Relaxed point defects in Ti3SiN (Cmcm)

Each is one defect in a periodic cell, named by the atoms that it adds and removes. Nearby atoms may have rearranged, and its site needn't be the most stable one. Unless it was free, the lattice is the bulk crystal's, which may come from another functional.

One interstitial Cd atom (CdN16Si16Ti48), relaxed in r2SCAN with the lattice free:
81
Lattice="-6.2697 -0.0048 -8.0663 -6.2697 -0.0047 8.0663 6.2783 10.5778 -0.0001" pbc="T T T"
Ti -6.314 0.445 -6.086
Si -4.733 2.575 -6.087
Ti -1.579 5.827 -6.076
Ti -1.593 9.166 -4.454
Ti -6.275 3.895 -4.421
Ti -3.106 3.975 -4.419
Ti 1.548 9.124 -4.422
N -4.72 5.283 -4.061
N -1.575 5.368 -4.102
N -0.066 10.483 -4.066
N -3.132 10.499 -4.047
Ti -4.842 1.195 -3.874
Ti -7.877 1.319 -3.659
Ti -3.181 6.713 -3.714
Ti 0.028 6.704 -3.713
Cd -3.809 2.499 -2.022
Si -6.337 2.643 -2.022
Si -1.659 3.152 -2.022
Ti -7.845 4.729 -2.022
Ti -4.769 4.992 -2.022
Ti -1.578 5.415 -2.022
Si -4.73 7.913 -2.022
Si 1.561 7.943 -2.022
Si -1.577 7.978 -2.022
Ti -3.149 9.971 -2.022
Ti -0.034 9.991 -2.022
Ti 3.104 9.975 -2.022
Ti -1.553 1.237 -0.406
Ti -7.877 1.319 -0.384
Ti -6.312 6.641 -0.376
Ti 3.126 6.631 -0.396
Ti -10.926 1.258 -0.337
Ti -3.181 6.713 -0.329
Ti 0.028 6.704 -0.331
Ti -4.842 1.195 -0.169
N -7.853 5.247 -0.008
N -4.721 5.283 0.018
N 1.553 5.273 -0.003
N -6.266 10.489 -0.017
N -3.132 10.499 0.003
N -0.066 10.483 0.023
N 3.107 10.513 -0.001
N -1.575 5.368 0.059
Ti -0.058 3.91 0.269
Ti -9.412 3.886 0.38
Ti -6.275 3.895 0.377
Ti -3.106 3.975 0.375
Ti -4.713 9.144 0.381
Ti 1.548 9.124 0.379
Ti -1.593 9.166 0.41
Ti 4.679 9.152 0.377
Ti -6.314 0.445 2.043
Ti -9.414 0.47 2.021
Ti -3.144 0.474 2.002
Si -7.845 2.546 2.041
Si -4.733 2.575 2.043
Si -1.576 2.551 1.982
Ti -4.721 5.804 2.027
Ti -1.579 5.827 2.033
Ti 1.549 5.809 1.996
Si -6.284 7.858 1.991
Si -3.156 7.855 2.042
Si -0.015 7.863 2.032
Si 3.114 7.86 1.981
Ti -3.143 3.89 3.643
Ti -1.591 9.148 3.646
Ti 1.557 9.149 3.642
Ti -6.328 3.906 3.754
N -4.717 5.268 4.026
N -1.583 5.251 4.031
N -3.162 10.508 4.024
N 0.003 10.493 4.04
Ti -7.822 1.232 4.429
Ti -4.656 1.263 4.36
Ti -3.144 6.626 4.419
Ti -0.043 6.646 4.399
Si -5.85 2.505 6.045
Si -3.146 2.666 6.045
Ti -4.692 4.821 6.045
Si -1.593 7.934 6.045
Ti 0.007 9.955 6.045
